Relaxed structures from a DFT study of these cases:
- the N-O pair (interstitial N and interstitial O) in Cu (Fm-3m); 108-site supercell
- interstitial N in Cu (Fm-3m); 108-site supercell
- interstitial O in Cu (Fm-3m); 108-site supercell

They can include metastable forms, forms that only their symmetry keeps from distorting, and reference structures, such as a clean host or a free molecule. Many lattices were held, and may come from another functional. Learned potentials proposed many of the starting structures, and made any amorphous part.

A supercell with interstitial N and interstitial O (108 Cu, 1 N and 1 O atoms), relaxed in r2SCAN:
110
Lattice="0 0 10.7158 10.7158 0 0 0 10.7158 0" pbc="T T T"
Cu 6.933 3.572 0.027
Cu 0.017 1.66 1.803
Cu 3.592 1.748 1.797
Cu 7.093 1.747 1.823
N 0.044 3.572 1.829
Cu 1.95 3.572 1.795
Cu 5.311 3.572 1.827
Cu 3.592 5.396 1.797
Cu 7.093 5.397 1.823
Cu 0.017 5.483 1.803
Cu 1.807 7.177 1.789
Cu 5.346 7.168 1.795
Cu 8.91 7.181 1.808
Cu 0.003 8.93 1.789
Cu 3.576 8.93 1.789
Cu 7.125 8.93 1.797
Cu 1.807 10.683 1.789
Cu 5.346 10.692 1.795
Cu 8.91 10.679 1.808
Cu 8.798 3.572 1.997
Cu 8.894 1.731 3.631
Cu 1.817 1.752 3.603
Cu 5.34 1.756 3.6
Cu 3.596 3.572 3.611
Cu 7.072 3.572 3.638
Cu 1.817 5.392 3.603
Cu 5.34 5.388 3.6
Cu 8.894 5.412 3.631
Cu 0.003 7.177 3.593
Cu 3.574 7.165 3.582
Cu 7.122 7.169 3.59
Cu 1.796 8.93 3.582
Cu 5.347 8.93 3.584
Cu 8.914 8.93 3.589
Cu 0.003 10.683 3.593
Cu 3.574 10.695 3.582
Cu 7.122 10.69 3.59
Cu 0.01 3.572 3.736
Cu 0.011 1.748 5.378
Cu 3.58 1.767 5.366
Cu 7.118 1.762 5.372
Cu 1.825 3.572 5.382
Cu 5.341 3.572 5.376
Cu 8.906 3.572 5.391
Cu 0.011 5.396 5.378
Cu 3.58 5.377 5.366
Cu 7.118 5.382 5.372
Cu 1.796 7.165 5.36
Cu 5.349 7.162 5.367
Cu 8.921 7.171 5.368
Cu 0.004 8.93 5.362
Cu 3.575 8.93 5.361
Cu 7.128 8.93 5.368
Cu 1.796 10.695 5.36
Cu 5.349 10.697 5.367
Cu 8.921 10.688 5.368
Cu 8.92 1.742 7.115
Cu 1.814 1.756 7.126
Cu 5.35 1.768 7.136
Cu 0.041 3.572 7.097
Cu 3.591 3.572 7.127
Cu 7.109 3.572 7.12
Cu 1.814 5.388 7.126
Cu 5.35 5.376 7.136
Cu 8.92 5.402 7.115
Cu 0.009 7.168 7.132
Cu 3.581 7.162 7.135
Cu 7.131 7.164 7.139
Cu 1.798 8.93 7.133
Cu 5.353 8.93 7.139
Cu 8.925 8.93 7.136
Cu 0.009 10.692 7.132
Cu 3.581 10.697 7.135
Cu 7.131 10.696 7.139
Cu 8.957 3.572 8.719
Cu 0.037 1.747 8.879
Cu 3.586 1.762 8.904
Cu 7.115 1.76 8.901
Cu 1.852 3.572 8.858
Cu 5.334 3.572 8.895
Cu 0.037 5.397 8.879
Cu 3.586 5.382 8.904
Cu 7.115 5.384 8.901
Cu 1.804 7.169 8.908
Cu 5.353 7.164 8.917
Cu 8.927 7.176 8.897
Cu 0.011 8.93 8.911
Cu 3.582 8.93 8.914
Cu 7.132 8.93 8.918
Cu 1.804 10.69 8.908
Cu 5.353 10.696 8.917
Cu 8.927 10.684 8.897
Cu 0.211 3.572 10.584
Cu 8.907 1.61 10.693
Cu 1.845 1.731 10.68
Cu 5.329 1.742 10.706
Cu 3.605 3.572 10.692
O 8.872 3.572 10.658
Cu 1.845 5.412 10.68
Cu 5.329 5.402 10.706
Cu 8.907 5.534 10.693
Cu 0.022 7.181 10.696
Cu 3.582 7.171 10.707
Cu 7.111 7.176 10.713
Cu 1.803 8.93 10.7
Cu 5.35 8.93 10.711
Cu 8.919 8.93 10.705
Cu 0.022 10.679 10.696
Cu 3.582 10.688 10.707
Cu 7.111 10.684 10.713

A supercell with interstitial N and interstitial O (108 Cu, 1 N and 1 O atoms), relaxed in r2SCAN:
110
Lattice="0 0 10.7158 10.7158 0 0 0 10.7158 0" pbc="T T T"
Cu 1.863 0 1.786
Cu 5.358 0.005 1.786
Cu 8.852 0 1.786
Cu 0 1.585 1.786
Cu 3.61 1.772 1.786
Cu 7.106 1.772 1.786
N 0 3.485 1.786
Cu 1.925 3.56 1.786
Cu 5.358 3.56 1.786
Cu 8.791 3.56 1.786
Cu 0 5.324 1.786
Cu 3.627 5.347 1.786
Cu 7.089 5.347 1.786
O 0 7.196 1.786
Cu 1.983 7.153 1.786
Cu 5.358 7.151 1.786
Cu 8.733 7.153 1.786
Cu 3.617 8.952 1.786
Cu 7.099 8.952 1.786
Cu 0 9.166 1.786
Cu 0 0 3.649
Cu 3.594 0.002 3.591
Cu 7.122 0.002 3.591
Cu 1.821 1.763 3.607
Cu 5.358 1.775 3.592
Cu 8.895 1.763 3.607
Cu 3.604 3.561 3.6
Cu 7.112 3.561 3.6
Cu 1.842 5.363 3.628
Cu 5.358 5.357 3.598
Cu 8.874 5.363 3.628
Cu 3.611 7.153 3.608
Cu 7.105 7.153 3.608
Cu 1.821 8.947 3.607
Cu 5.358 8.943 3.591
Cu 8.895 8.947 3.607
Cu 0 3.56 3.711
Cu 0 7.153 3.769
Cu 1.805 0.002 5.38
Cu 5.358 0.003 5.373
Cu 8.911 0.002 5.38
Cu 0 1.772 5.396
Cu 3.588 1.782 5.374
Cu 7.128 1.782 5.374
Cu 1.814 3.561 5.39
Cu 5.358 3.563 5.374
Cu 8.902 3.561 5.39
Cu 0 5.347 5.413
Cu 3.596 5.354 5.382
Cu 7.12 5.354 5.382
Cu 1.822 7.153 5.397
Cu 5.358 7.153 5.379
Cu 8.894 7.153 5.397
Cu 3.59 8.939 5.376
Cu 7.125 8.939 5.376
Cu 0 8.952 5.403
Cu 0 0.005 7.144
Cu 3.587 0.003 7.144
Cu 7.129 0.003 7.144
Cu 1.806 1.775 7.144
Cu 5.358 1.778 7.144
Cu 8.91 1.775 7.144
Cu 0 3.56 7.144
Cu 3.588 3.563 7.144
Cu 7.128 3.563 7.144
Cu 1.812 5.357 7.144
Cu 5.358 5.356 7.144
Cu 8.904 5.357 7.144
Cu 0 7.151 7.144
Cu 3.593 7.153 7.144
Cu 7.123 7.153 7.144
Cu 1.805 8.943 7.144
Cu 5.358 8.943 7.144
Cu 8.911 8.943 7.144
Cu 1.805 0.002 8.908
Cu 5.358 0.003 8.915
Cu 8.911 0.002 8.908
Cu 0 1.772 8.892
Cu 3.588 1.782 8.914
Cu 7.128 1.782 8.914
Cu 1.814 3.561 8.898
Cu 5.358 3.563 8.914
Cu 8.902 3.561 8.898
Cu 0 5.347 8.875
Cu 3.596 5.354 8.906
Cu 7.12 5.354 8.906
Cu 1.822 7.153 8.891
Cu 5.358 7.153 8.909
Cu 8.894 7.153 8.891
Cu 3.59 8.939 8.911
Cu 7.125 8.939 8.911
Cu 0 8.952 8.885
Cu 0 7.153 10.519
Cu 0 0 10.638
Cu 0 3.56 10.577
Cu 3.594 0.002 10.697
Cu 7.122 0.002 10.697
Cu 1.821 1.763 10.681
Cu 5.358 1.775 10.696
Cu 8.895 1.763 10.681
Cu 3.604 3.561 10.688
Cu 7.112 3.561 10.688
Cu 1.842 5.363 10.66
Cu 5.358 5.357 10.69
Cu 8.874 5.363 10.66
Cu 3.611 7.153 10.679
Cu 7.105 7.153 10.679
Cu 1.821 8.947 10.681
Cu 5.358 8.943 10.697
Cu 8.895 8.947 10.681

A supercell with interstitial N and interstitial O (108 Cu, 1 N and 1 O atoms), relaxed in r2SCAN:
110
Lattice="0 0 10.7158 10.7158 0 0 0 10.7158 0" pbc="T T T"
Cu 1.81 10.693 1.595
Cu 10.673 1.658 1.743
Cu 3.627 1.789 1.759
Cu 7.123 1.778 1.774
N 0.003 3.563 1.789
Cu 1.919 3.593 1.754
Cu 5.374 3.585 1.775
Cu 8.8 3.586 1.779
Cu 3.608 5.378 1.772
Cu 7.12 5.381 1.778
Cu 10.709 5.478 1.779
Cu 1.808 7.143 1.756
Cu 5.366 7.144 1.776
Cu 8.902 7.156 1.775
Cu 3.603 8.91 1.764
Cu 7.133 8.915 1.774
Cu 10.693 8.908 1.764
Cu 5.386 10.704 1.761
Cu 8.878 10.685 1.76
O 1.774 0.02 3.56
Cu 5.384 1.801 3.587
Cu 8.869 1.789 3.602
Cu 1.836 1.97 3.622
Cu 3.63 3.609 3.589
Cu 7.12 3.587 3.591
Cu 1.81 5.382 3.596
Cu 5.371 5.374 3.584
Cu 8.894 5.381 3.597
Cu 3.605 7.125 3.58
Cu 7.134 7.14 3.578
Cu 10.686 7.143 3.594
Cu 1.798 8.764 3.584
Cu 5.383 8.9 3.577
Cu 8.884 8.9 3.586
Cu 3.748 10.706 3.579
Cu 7.13 10.704 3.582
Cu 10.525 10.693 3.596
Cu 10.684 3.593 3.705
Cu 3.61 1.803 5.396
Cu 7.132 1.79 5.383
Cu 10.688 1.789 5.413
Cu 1.803 3.609 5.416
Cu 5.37 3.584 5.377
Cu 8.898 3.582 5.395
Cu 3.593 5.364 5.379
Cu 7.134 5.365 5.375
Cu 10.702 5.378 5.394
Cu 1.794 7.125 5.391
Cu 5.367 7.139 5.373
Cu 8.911 7.143 5.376
Cu 3.598 8.908 5.384
Cu 7.134 8.916 5.378
Cu 10.694 8.91 5.389
Cu 5.383 10.706 5.392
Cu 8.891 10.707 5.4
Cu 1.793 10.706 5.534
Cu 1.801 1.801 7.17
Cu 5.371 1.789 7.157
Cu 8.906 1.783 7.16
Cu 3.591 3.584 7.156
Cu 7.135 3.58 7.153
Cu 10.705 3.585 7.16
Cu 1.798 5.374 7.157
Cu 5.365 5.363 7.151
Cu 8.909 5.372 7.152
Cu 3.587 7.139 7.153
Cu 7.136 7.143 7.15
Cu 10.706 7.144 7.152
Cu 1.791 8.9 7.169
Cu 5.368 8.918 7.154
Cu 8.913 8.92 7.154
Cu 3.606 10.706 7.169
Cu 7.135 10.706 7.157
Cu 10.691 10.704 7.172
Cu 3.597 1.79 8.918
Cu 7.135 1.786 8.921
Cu 10.704 1.778 8.909
Cu 1.805 3.587 8.906
Cu 5.367 3.58 8.921
Cu 8.904 3.582 8.908
Cu 3.589 5.365 8.92
Cu 7.134 5.366 8.92
Cu 10.708 5.381 8.906
Cu 1.792 7.14 8.92
Cu 5.364 7.143 8.922
Cu 8.915 7.146 8.92
Cu 3.592 8.916 8.92
Cu 7.137 8.921 8.923
Cu 10.704 8.915 8.919
Cu 1.796 10.704 8.916
Cu 5.371 10.706 8.921
Cu 8.912 10.704 8.92
Cu 10.708 3.586 10.586
Cu 1.816 1.789 10.655
Cu 5.374 1.783 10.692
Cu 8.89 1.77 10.676
Cu 3.609 3.582 10.684
Cu 7.122 3.582 10.69
Cu 1.811 5.381 10.68
Cu 5.366 5.372 10.695
Cu 8.9 5.384 10.686
Cu 3.59 7.143 10.697
Cu 7.134 7.146 10.701
Cu 10.705 7.156 10.688
Cu 1.8 8.9 10.67
Cu 5.368 8.92 10.699
Cu 8.906 8.919 10.692
Cu 3.614 10.707 10.677
Cu 7.134 10.704 10.698
Cu 10.69 10.685 10.664
